Relaxed structures from a DFT study of Nb on Ir's site at the antiphase boundary on (110) in IrAl (Pm-3m)

They can include metastable forms and reference structures, such as a clean host or a free molecule. Learned potentials proposed many of the starting structures, and made any amorphous part.

A guest at one site (Al66Ir65Nb), relaxed in r2SCAN:
132
Lattice="0 8.4674 0 -8.9811 0 0 -1.4968 0.7234 23.4705" pbc="T T T"
Ir -8.978 1.731 0.926
Ir -5.985 1.732 0.925
Ir -2.991 1.733 0.926
Al -7.481 3.849 0.932
Al -4.488 3.849 0.931
Al -1.493 3.849 0.931
Ir -8.978 5.967 0.926
Ir -5.985 5.967 0.927
Ir -2.991 5.966 0.925
Al -7.482 8.082 0.934
Al -4.487 8.082 0.935
Al -1.494 8.082 0.934
Al -4.488 1.726 3.05
Al -1.494 1.726 3.05
Ir -8.979 3.846 3.029
Ir -5.984 3.845 3.029
Ir -2.991 3.846 3.028
Ir -8.977 8.078 3.035
Ir -5.986 8.078 3.034
Ir -2.991 8.077 3.032
Al -7.482 1.728 3.051
Al -7.482 5.961 3.053
Al -4.488 5.962 3.051
Al -1.494 5.962 3.051
Ir -8.98 1.725 5.133
Ir -5.984 1.725 5.134
Ir -2.992 1.716 5.132
Ir -8.979 5.952 5.142
Ir -5.985 5.953 5.141
Ir -2.991 5.958 5.138
Al -7.481 3.837 5.167
Al -4.479 3.837 5.162
Al -1.504 3.836 5.161
Al -7.482 8.074 5.177
Al -4.493 8.071 5.173
Al -1.489 8.072 5.173
Ir -8.993 3.807 7.226
Ir -5.971 3.808 7.227
Ir -2.991 3.817 7.234
Ir -8.981 8.076 7.245
Ir -5.982 8.075 7.244
Ir -2.992 8.058 7.237
Al -7.481 1.704 7.3
Al -4.481 1.708 7.301
Al -1.501 1.708 7.302
Al -4.48 5.944 7.302
Al -1.502 5.944 7.303
Al -7.483 5.957 7.301
Ir -2.991 1.602 9.35
Al -7.482 3.884 9.303
Ir -9 5.876 9.331
Ir -5.967 5.874 9.33
Ir -8.948 1.645 9.422
Ir -6.012 1.641 9.422
Ir -2.994 5.799 9.361
Al -4.458 7.974 9.433
Al -1.525 7.975 9.432
Al -4.503 3.756 9.457
Al -1.481 3.758 9.456
Al -7.482 7.99 9.46
Nb -7.483 2.382 11.527
Al -8.953 4.726 11.639
Al -6.004 4.724 11.641
Al -2.988 0.461 11.654
Al -2.99 4.609 11.66
Al -9.11 8.76 11.693
Al -5.848 8.762 11.691
Ir -4.6 2.588 11.755
Ir -1.376 2.59 11.752
Ir -7.477 6.838 11.757
Ir -4.442 6.79 11.76
Ir -1.535 6.79 11.759
Al -2.988 2.487 13.754
Ir -7.479 4.579 13.843
Al -8.972 6.716 13.799
Al -5.986 6.716 13.8
Al -2.989 6.706 13.819
Ir -7.478 8.887 13.844
Al -8.987 2.499 13.855
Al -5.972 2.498 13.855
Ir -4.481 4.596 13.859
Ir -1.496 4.596 13.859
Ir -4.469 8.837 13.881
Ir -1.509 8.837 13.881
Al -8.971 4.594 15.925
Al -5.987 4.594 15.925
Al -2.989 4.589 15.926
Al -8.971 8.823 15.93
Al -5.988 8.823 15.931
Al -2.989 8.823 15.949
Ir -7.479 2.473 15.983
Ir -4.481 2.474 15.972
Ir -1.497 2.473 15.972
Ir -7.48 6.712 15.96
Ir -4.49 6.705 15.964
Ir -1.488 6.705 15.964
Al -8.98 2.467 18.058
Al -5.979 2.467 18.058
Al -2.989 2.468 18.06
Ir -7.48 4.582 18.072
Ir -4.486 4.585 18.071
Ir -1.492 4.585 18.07
Al -8.974 6.701 18.053
Al -5.986 6.701 18.053
Al -2.989 6.699 18.052
Ir -7.48 8.82 18.076
Ir -4.487 8.815 18.074
Ir -1.491 8.815 18.074
Ir -7.48 2.463 20.182
Ir -4.486 2.462 20.18
Ir -1.493 2.462 20.18
Al -8.977 4.579 20.17
Al -5.983 4.579 20.17
Al -2.99 4.58 20.17
Ir -7.48 6.695 20.178
Ir -4.487 6.696 20.179
Ir -1.492 6.695 20.178
Al -8.976 8.813 20.173
Al -5.984 8.813 20.173
Al -2.99 8.812 20.172
Al -8.978 2.459 22.288
Al -5.984 2.459 22.288
Al -2.99 2.459 22.289
Ir -7.481 4.577 22.288
Ir -4.487 4.576 22.287
Ir -1.493 4.576 22.287
Al -8.978 6.693 22.288
Al -5.984 6.693 22.288
Al -2.99 6.693 22.287
Ir -7.481 8.808 22.289
Ir -4.487 8.81 22.288
Ir -1.493 8.809 22.288

A guest at one site (Al66Ir65Nb, net moment 1.1 μB), relaxed in r2SCAN:
132
Lattice="0 8.4674 0 -8.9811 0 0 -1.4968 0.7234 23.4705" pbc="T T T"
Ir -8.978 1.729 0.927
Ir -5.984 1.73 0.928
Ir -2.99 1.729 0.927
Al -7.481 3.846 0.937
Al -4.487 3.846 0.937
Al -1.494 3.846 0.937
Ir -8.978 5.963 0.928
Ir -5.984 5.963 0.929
Ir -2.99 5.963 0.929
Al -7.481 8.079 0.936
Al -4.487 8.079 0.936
Al -1.494 8.079 0.936
Ir -8.978 3.844 3.031
Ir -5.984 3.845 3.031
Ir -2.991 3.844 3.032
Ir -8.978 8.077 3.03
Ir -5.984 8.077 3.03
Ir -2.991 8.078 3.03
Al -7.482 1.727 3.052
Al -4.487 1.727 3.051
Al -1.494 1.727 3.051
Al -7.482 5.959 3.055
Al -4.488 5.959 3.055
Al -1.494 5.959 3.055
Ir -8.98 1.722 5.131
Ir -5.983 1.722 5.131
Ir -2.991 1.722 5.133
Ir -8.978 5.953 5.135
Ir -5.985 5.954 5.135
Ir -2.991 5.954 5.135
Al -7.482 3.839 5.173
Al -4.489 3.839 5.173
Al -1.493 3.839 5.173
Al -7.482 8.069 5.168
Al -4.489 8.069 5.168
Al -1.493 8.069 5.168
Ir -8.977 3.826 7.234
Ir -5.986 3.826 7.234
Ir -2.991 3.827 7.234
Ir -8.979 8.053 7.225
Ir -5.984 8.053 7.225
Ir -2.992 8.054 7.225
Al -7.482 1.71 7.281
Al -4.478 1.712 7.295
Al -1.504 1.712 7.295
Al -7.482 5.944 7.315
Al -4.492 5.941 7.307
Al -1.49 5.942 7.307
Ir -8.979 1.617 9.308
Ir -5.985 1.615 9.309
Ir -2.992 1.597 9.355
Al -7.482 3.762 9.446
Al -4.486 3.758 9.432
Al -1.496 3.759 9.434
Ir -8.983 5.847 9.37
Ir -5.982 5.847 9.369
Ir -2.992 5.838 9.351
Al -7.482 7.987 9.434
Al -4.475 7.982 9.408
Al -1.507 7.983 9.407
Al -9.099 0.525 11.517
Al -5.862 0.523 11.519
Al -8.974 4.683 11.644
Al -5.986 4.682 11.644
Al -2.989 4.725 11.641
Al -2.989 0.458 11.663
Ir -4.452 2.639 11.728
Ir -1.526 2.64 11.73
Ir -4.507 6.856 11.738
Ir -1.472 6.858 11.737
Ir -7.48 2.585 11.77
Ir -7.48 6.928 11.858
Nb -7.481 8.725 13.66
Al -9.012 2.524 13.785
Al -5.948 2.522 13.785
Al -2.99 2.45 13.799
Al -2.989 6.74 13.788
Ir -7.48 4.611 13.857
Ir -4.461 4.588 13.871
Ir -1.518 4.589 13.871
Al -9.083 6.615 13.861
Al -5.877 6.615 13.862
Ir -4.512 8.84 13.878
Ir -1.467 8.842 13.878
Ir -7.479 2.448 15.946
Al -8.968 4.577 15.944
Al -5.991 4.577 15.944
Al -2.989 8.816 15.929
Ir -4.481 2.466 15.976
Ir -1.497 2.466 15.975
Al -2.989 4.574 15.951
Ir -7.479 6.709 15.977
Ir -4.466 6.689 15.994
Ir -1.511 6.689 15.995
Al -8.985 8.812 15.958
Al -5.974 8.812 15.958
Al -8.97 2.458 18.052
Al -5.989 2.458 18.052
Al -2.989 2.455 18.06
Ir -7.48 4.57 18.086
Ir -4.487 4.569 18.084
Ir -1.491 4.569 18.085
Al -8.973 6.686 18.061
Al -5.986 6.686 18.061
Al -2.989 6.688 18.08
Ir -7.48 8.806 18.087
Ir -4.485 8.807 18.082
Ir -1.493 8.807 18.082
Ir -7.48 2.451 20.187
Ir -4.487 2.453 20.185
Ir -1.492 2.453 20.185
Al -8.976 4.569 20.18
Al -5.985 4.569 20.179
Al -2.99 4.569 20.179
Ir -7.48 6.689 20.19
Ir -4.488 6.686 20.188
Ir -1.491 6.686 20.188
Al -8.977 8.805 20.179
Al -5.983 8.805 20.179
Al -2.989 8.805 20.18
Al -8.978 2.453 22.292
Al -5.984 2.452 22.292
Al -2.99 2.453 22.291
Ir -7.48 4.569 22.294
Ir -4.487 4.57 22.293
Ir -1.493 4.57 22.293
Al -8.977 6.687 22.295
Al -5.984 6.687 22.295
Al -2.99 6.686 22.293
Ir -7.481 8.804 22.294
Ir -4.487 8.803 22.293
Ir -1.494 8.804 22.292

A guest at one site (Al66Ir65Nb, net moment 2.7 μB), relaxed in r2SCAN:
132
Lattice="0 8.4674 0 -8.9811 0 0 -1.4968 0.7234 23.4705" pbc="T T T"
Ir -8.978 1.732 0.934
Ir -5.984 1.733 0.937
Ir -2.99 1.732 0.934
Al -7.481 3.848 0.942
Al -4.487 3.848 0.942
Al -1.493 3.849 0.94
Ir -8.978 5.966 0.933
Ir -5.984 5.966 0.937
Ir -2.99 5.966 0.933
Al -7.481 8.083 0.942
Al -4.487 8.083 0.942
Al -1.493 8.081 0.94
Ir -8.978 3.846 3.036
Ir -5.984 3.846 3.038
Ir -2.99 3.845 3.036
Ir -8.978 8.079 3.036
Ir -5.984 8.08 3.038
Ir -2.99 8.079 3.037
Al -7.481 1.728 3.06
Al -4.487 1.728 3.06
Al -1.494 1.728 3.06
Al -7.481 5.961 3.06
Al -4.487 5.961 3.059
Al -1.493 5.961 3.059
Ir -8.978 1.72 5.139
Ir -5.985 1.721 5.14
Ir -2.991 1.721 5.14
Ir -8.978 5.954 5.139
Ir -5.985 5.954 5.14
Ir -2.99 5.953 5.139
Al -7.481 3.836 5.178
Al -4.488 3.836 5.178
Al -1.494 3.836 5.178
Al -7.481 8.07 5.178
Al -4.487 8.07 5.178
Al -1.494 8.07 5.178
Ir -8.978 3.818 7.236
Ir -5.984 3.818 7.236
Ir -2.991 3.819 7.237
Ir -8.979 8.053 7.236
Ir -5.984 8.053 7.236
Ir -2.991 8.053 7.236
Al -7.481 1.706 7.31
Al -4.487 1.706 7.31
Al -1.494 1.706 7.31
Al -7.481 5.94 7.311
Al -4.487 5.941 7.307
Al -1.494 5.941 7.308
Ir -8.978 1.587 9.353
Ir -5.986 1.586 9.353
Ir -2.991 1.585 9.356
Al -7.482 3.747 9.436
Al -4.487 3.744 9.436
Al -1.495 3.745 9.436
Ir -8.983 5.82 9.351
Ir -5.979 5.819 9.351
Ir -2.991 5.823 9.352
Al -7.482 7.975 9.434
Al -4.49 7.977 9.439
Al -1.493 7.978 9.439
Al -8.969 0.445 11.644
Al -5.991 0.444 11.645
Al -2.989 0.442 11.642
Al -8.975 4.684 11.644
Al -5.984 4.684 11.645
Al -2.989 4.693 11.639
Ir -7.479 2.607 11.704
Ir -4.467 2.606 11.716
Ir -1.511 2.607 11.715
Ir -7.481 6.822 11.709
Ir -4.49 6.838 11.721
Ir -1.488 6.839 11.723
Al -9.017 2.487 13.719
Al -5.943 2.486 13.719
Al -2.989 2.486 13.799
Ir -4.476 4.618 13.841
Ir -1.504 4.618 13.841
Al -8.967 6.721 13.768
Al -5.993 6.721 13.767
Al -2.99 6.721 13.771
Ir -4.477 8.832 13.844
Ir -1.503 8.833 13.844
Ir -7.481 4.608 13.851
Ir -7.481 8.839 13.852
Nb -7.48 2.467 15.924
Al -9.013 4.64 15.923
Al -5.947 4.64 15.923
Al -2.99 4.564 15.923
Al -9.015 8.768 15.925
Al -5.945 8.768 15.925
Al -2.989 8.844 15.924
Ir -4.496 2.468 15.962
Ir -1.482 2.469 15.962
Ir -7.48 6.704 15.958
Ir -4.472 6.703 15.961
Ir -1.507 6.703 15.961
Al -2.989 2.461 18.038
Al -9.007 2.462 18.099
Al -5.954 2.462 18.099
Ir -7.48 4.582 18.082
Ir -4.478 4.586 18.083
Ir -1.501 4.586 18.083
Al -8.966 6.696 18.064
Al -5.994 6.696 18.064
Al -2.99 6.695 18.06
Ir -7.479 8.81 18.081
Ir -4.477 8.802 18.085
Ir -1.502 8.802 18.086
Ir -7.48 2.457 20.204
Ir -4.482 2.458 20.193
Ir -1.498 2.458 20.193
Al -8.971 4.58 20.174
Al -5.99 4.58 20.174
Al -2.99 4.577 20.178
Ir -7.48 6.693 20.211
Ir -4.486 6.691 20.192
Ir -1.493 6.691 20.192
Al -8.971 8.804 20.175
Al -5.989 8.804 20.175
Al -2.99 8.806 20.18
Al -8.978 2.456 22.298
Al -5.984 2.456 22.298
Al -2.99 2.457 22.3
Ir -7.481 4.571 22.304
Ir -4.487 4.573 22.297
Ir -1.493 4.573 22.297
Al -8.977 6.691 22.298
Al -5.984 6.691 22.298
Al -2.99 6.69 22.294
Ir -7.481 8.811 22.306
Ir -4.487 8.807 22.297
Ir -1.493 8.807 22.297

A guest at one site (Al66Ir65Nb, net moment 2.7 μB), relaxed in r2SCAN:
132
Lattice="0 8.4674 0 -8.9811 0 0 -1.4968 0.7234 23.4705" pbc="T T T"
Ir -8.983 1.732 0.944
Ir -2.984 1.732 0.944
Al -7.474 3.854 0.942
Al -4.494 3.854 0.942
Al -1.493 3.851 0.946
Ir -8.978 5.966 0.943
Ir -2.989 5.966 0.943
Al -7.474 8.077 0.943
Al -4.493 8.077 0.943
Al -1.493 8.079 0.946
Ir -5.984 1.732 0.954
Ir -5.984 5.966 0.962
Ir -8.978 3.845 3.045
Ir -2.991 3.845 3.045
Ir -8.978 8.079 3.045
Ir -2.991 8.079 3.045
Al -7.481 1.727 3.069
Al -4.487 1.727 3.069
Al -1.494 1.727 3.072
Ir -5.984 3.843 3.052
Al -7.48 5.961 3.068
Al -4.488 5.961 3.068
Al -1.494 5.961 3.065
Ir -5.984 8.083 3.052
Ir -8.978 5.954 5.149
Ir -2.991 5.953 5.149
Ir -8.979 1.72 5.15
Ir -5.985 1.72 5.153
Ir -2.991 1.72 5.15
Al -7.481 3.835 5.186
Al -4.488 3.835 5.186
Al -1.494 3.836 5.185
Ir -5.985 5.954 5.152
Al -7.481 8.07 5.186
Al -4.488 8.07 5.186
Al -1.494 8.069 5.185
Ir -8.979 3.818 7.246
Ir -5.985 3.819 7.248
Ir -2.991 3.818 7.246
Ir -8.979 8.052 7.246
Ir -5.985 8.052 7.247
Ir -2.991 8.051 7.246
Al -7.481 1.706 7.319
Al -4.488 1.706 7.318
Al -1.494 1.706 7.318
Al -7.481 5.94 7.319
Al -4.487 5.94 7.319
Al -1.494 5.94 7.318
Ir -8.98 1.587 9.363
Ir -5.983 1.586 9.363
Ir -2.991 1.585 9.364
Al -7.482 3.743 9.445
Al -4.488 3.743 9.446
Al -1.494 3.743 9.446
Ir -8.978 5.821 9.364
Ir -5.984 5.821 9.364
Ir -2.991 5.82 9.364
Al -7.482 7.977 9.446
Al -4.488 7.976 9.447
Al -1.494 7.976 9.447
Al -8.976 0.448 11.648
Al -5.982 0.447 11.648
Al -2.989 0.447 11.649
Al -8.975 4.681 11.648
Al -5.983 4.681 11.648
Al -2.989 4.682 11.65
Ir -7.48 2.601 11.724
Ir -4.487 2.603 11.727
Ir -1.492 2.604 11.727
Ir -7.48 6.838 11.726
Ir -4.485 6.837 11.73
Ir -1.492 6.838 11.731
Al -8.977 2.485 13.774
Al -5.983 2.485 13.774
Al -2.99 2.485 13.771
Ir -7.48 4.602 13.838
Ir -4.487 4.606 13.847
Ir -1.492 4.606 13.847
Al -8.975 6.718 13.776
Al -5.985 6.718 13.775
Al -2.989 6.719 13.778
Ir -7.48 8.843 13.84
Ir -4.487 8.84 13.847
Ir -1.492 8.841 13.847
Ir -7.48 2.471 15.93
Ir -4.479 2.471 15.941
Ir -1.499 2.471 15.941
Al -8.97 4.594 15.912
Al -5.99 4.594 15.913
Al -2.99 4.592 15.91
Ir -7.48 6.704 15.924
Ir -4.486 6.705 15.943
Ir -1.493 6.705 15.943
Al -8.97 8.817 15.914
Al -5.99 8.817 15.914
Al -2.99 8.819 15.91
Al -9.009 2.463 17.99
Al -5.951 2.463 17.991
Ir -4.477 4.59 18.049
Ir -1.503 4.59 18.049
Al -8.965 6.698 18.024
Al -5.996 6.697 18.024
Al -2.99 6.697 18.032
Ir -4.477 8.803 18.05
Ir -1.503 8.803 18.049
Al -2.99 2.464 18.055
Ir -7.481 4.583 18.053
Ir -7.481 8.807 18.054
Nb -7.481 2.459 20.172
Ir -4.493 2.458 20.176
Ir -1.487 2.458 20.176
Al -9.013 4.624 20.166
Al -5.948 4.624 20.166
Al -2.99 4.552 20.166
Ir -7.48 6.692 20.175
Ir -4.474 6.692 20.176
Ir -1.506 6.692 20.176
Al -9.012 8.762 20.166
Al -5.949 8.762 20.165
Al -2.99 8.833 20.166
Al -9.011 2.457 22.341
Al -5.95 2.457 22.341
Al -2.99 2.457 22.275
Ir -7.48 4.58 22.302
Ir -4.477 4.584 22.304
Ir -1.503 4.584 22.304
Al -8.965 6.691 22.305
Al -5.996 6.691 22.305
Al -2.99 6.691 22.298
Ir -7.48 8.803 22.301
Ir -4.477 8.797 22.304
Ir -1.503 8.797 22.304

A guest at one site (Al66Ir65Nb, net moment 2.6 μB), relaxed in r2SCAN:
132
Lattice="0 8.4674 0 -8.9811 0 0 -1.4968 0.7234 23.4705" pbc="T T T"
Ir -8.987 1.742 0.944
Ir -5.983 1.738 0.941
Ir -2.98 1.742 0.944
Al -1.493 3.848 0.947
Ir -8.987 5.955 0.944
Ir -5.983 5.961 0.941
Ir -2.98 5.954 0.944
Al -1.493 8.082 0.924
Al -7.469 3.848 0.955
Al -4.499 3.848 0.955
Al -7.513 8.082 0.989
Al -4.454 8.082 0.989
Al -7.474 1.732 3.064
Al -4.494 1.732 3.064
Al -1.494 1.73 3.068
Ir -8.979 3.845 3.051
Ir -5.984 3.845 3.07
Ir -2.989 3.845 3.051
Al -7.474 5.955 3.065
Al -4.494 5.955 3.065
Al -1.494 5.958 3.068
Ir -8.984 8.078 3.052
Ir -5.984 8.079 3.062
Ir -2.984 8.078 3.052
Ir -8.978 1.719 5.153
Ir -5.985 1.716 5.16
Ir -2.991 1.719 5.153
Al -7.48 3.835 5.191
Al -4.489 3.835 5.191
Al -1.494 3.835 5.188
Ir -8.978 5.953 5.153
Ir -5.985 5.957 5.161
Ir -2.991 5.953 5.153
Al -7.481 8.069 5.192
Al -4.488 8.069 5.192
Al -1.494 8.069 5.195
Al -7.481 1.705 7.322
Al -4.488 1.705 7.322
Al -1.494 1.706 7.32
Ir -8.978 3.818 7.251
Ir -5.984 3.817 7.254
Ir -2.991 3.818 7.251
Al -7.481 5.94 7.322
Al -4.488 5.94 7.321
Al -1.494 5.939 7.32
Ir -8.979 8.052 7.252
Ir -5.985 8.053 7.256
Ir -2.991 8.051 7.253
Ir -8.979 1.588 9.368
Ir -5.984 1.588 9.37
Ir -2.991 1.586 9.368
Al -1.494 3.742 9.45
Ir -8.979 5.821 9.368
Ir -5.984 5.82 9.369
Ir -2.991 5.819 9.368
Al -7.482 3.743 9.45
Al -4.488 3.742 9.45
Al -7.481 7.977 9.45
Al -4.489 7.976 9.451
Al -1.494 7.976 9.45
Al -8.976 0.449 11.65
Al -5.983 0.448 11.651
Al -2.989 0.448 11.651
Ir -7.48 2.604 11.733
Ir -4.486 2.604 11.734
Ir -1.492 2.605 11.734
Al -8.976 4.682 11.651
Al -5.982 4.681 11.652
Al -2.989 4.682 11.652
Ir -7.481 6.837 11.731
Ir -4.486 6.837 11.734
Ir -1.492 6.838 11.734
Al -8.976 2.485 13.78
Al -5.984 2.484 13.78
Al -2.99 2.486 13.781
Ir -7.48 4.607 13.848
Al -8.977 6.719 13.78
Al -5.984 6.719 13.779
Al -2.989 6.718 13.781
Ir -7.48 8.839 13.846
Ir -4.486 8.84 13.849
Ir -1.493 8.84 13.849
Ir -4.486 4.606 13.851
Ir -1.492 4.607 13.851
Ir -7.48 2.467 15.941
Ir -4.486 2.471 15.949
Ir -1.492 2.471 15.948
Al -8.976 4.589 15.911
Al -5.984 4.589 15.911
Al -2.99 4.589 15.913
Ir -7.48 6.708 15.941
Ir -4.487 6.705 15.949
Ir -1.492 6.705 15.948
Al -8.977 8.823 15.91
Al -5.983 8.823 15.91
Al -2.989 8.823 15.907
Al -8.971 2.469 18.036
Al -5.99 2.469 18.037
Al -2.99 2.467 18.033
Ir -7.48 4.579 18.031
Al -8.97 6.692 18.037
Al -5.99 6.692 18.037
Al -2.99 6.694 18.033
Ir -7.48 8.813 18.039
Ir -4.48 8.813 18.049
Ir -1.499 8.813 18.049
Ir -4.486 4.579 18.051
Ir -1.494 4.58 18.051
Al -8.965 4.576 20.147
Al -5.996 4.576 20.147
Al -9.01 8.81 20.113
Al -5.951 8.81 20.113
Ir -7.481 2.464 20.16
Ir -4.477 2.47 20.157
Ir -1.503 2.47 20.157
Al -2.99 4.576 20.155
Ir -7.481 6.686 20.161
Ir -4.477 6.682 20.158
Ir -1.503 6.682 20.157
Al -2.99 8.81 20.178
Al -2.99 2.433 22.286
Al -9.012 2.504 22.286
Al -5.949 2.504 22.286
Ir -7.481 4.574 22.286
Ir -4.475 4.574 22.286
Ir -1.506 4.574 22.286
Al -9.012 6.643 22.286
Al -5.949 6.644 22.286
Al -2.99 6.714 22.286
Nb -7.481 8.808 22.286
Ir -4.493 8.807 22.286
Ir -1.488 8.808 22.286
